Relaxed structures: Cu3AsS4

In Cu3AsS4, one As atom in 4 was replaced by Li or Se. All runs used one cell of 32 atoms, in which the atoms and the lattice relaxed.

Li substituting for As in Cu3AsS4 (I-42m), 1 in 4, relaxed in r2SCAN:
{"group": "I-4m2", "cell": {"a": 7.398, "c": 21.148}, "sites": [["As", "2b", 0, 0, 0.5], ["As", "2c", 0, 0.5, 0.25], ["As", "2d", 0, 0.5, 0.75], ["Cu", "4e", 0, 0, 0.2453], ["Cu", "4f", 0, 0.5, 0.5042], ["Cu", "16j", 0.2445, 0.255, 0.6245], ["Li", "2a", 0, 0, 0], ["S", "8i", 0, 0.2443, 0.6899], ["S", "8i", 0, 0.2495, 0.4372], ["S", "8i", 0, 0.2547, 0.1835], ["S", "8i", 0, 0.2551, 0.9348]]}

Li substituting for As in Cu3AsS4 (I-42m), 1 in 4, relaxed in PBEsol:
{"group": "I-4m2", "cell": {"a": 7.349, "c": 20.967}, "sites": [["As", "2b", 0, 0, 0.5], ["As", "2c", 0, 0.5, 0.25], ["As", "2d", 0, 0.5, 0.75], ["Cu", "4e", 0, 0, 0.2456], ["Cu", "4f", 0, 0.5, 0.5032], ["Cu", "16j", 0.2446, 0.2538, 0.6244], ["Li", "2a", 0, 0, 0], ["S", "8i", 0, 0.2404, 0.6885], ["S", "8i", 0, 0.2505, 0.1828], ["S", "8i", 0, 0.2544, 0.4364], ["S", "8i", 0, 0.2558, 0.9349]]}

Se substituting for As in Cu3AsS4 (I-42m), 1 in 4, relaxed in r2SCAN:
{"group": "I-4m2", "cell": {"a": 7.465, "c": 21.051}, "sites": [["As", "2b", 0, 0, 0.5], ["As", "2c", 0, 0.5, 0.25], ["As", "2d", 0, 0.5, 0.75], ["Cu", "4e", 0, 0, 0.2475], ["Cu", "4f", 0, 0.5, 0.5008], ["Cu", "16j", 0.2472, 0.2502, 0.6257], ["S", "8i", 0, 0.2473, 0.4369], ["S", "8i", 0, 0.2491, 0.6891], ["S", "8i", 0, 0.2546, 0.1858], ["S", "8i", 0, 0.2632, 0.9333], ["Se", "2a", 0, 0, 0]]}

Se substituting for As in Cu3AsS4 (I-42m), 1 in 4, relaxed in PBEsol:
{"group": "I-4m2", "cell": {"a": 7.417, "c": 20.881}, "sites": [["As", "2b", 0, 0, 0.5], ["As", "2c", 0, 0.5, 0.25], ["As", "2d", 0, 0.5, 0.75], ["Cu", "4e", 0, 0, 0.2477], ["Cu", "4f", 0, 0.5, 0.0002], ["Cu", "16j", 0.2476, 0.2497, 0.6256], ["S", "8i", 0, 0.2446, 0.6879], ["S", "8i", 0, 0.2494, 0.185], ["S", "8i", 0, 0.2519, 0.4359], ["S", "8i", 0, 0.2654, 0.9331], ["Se", "2a", 0, 0, 0]]}
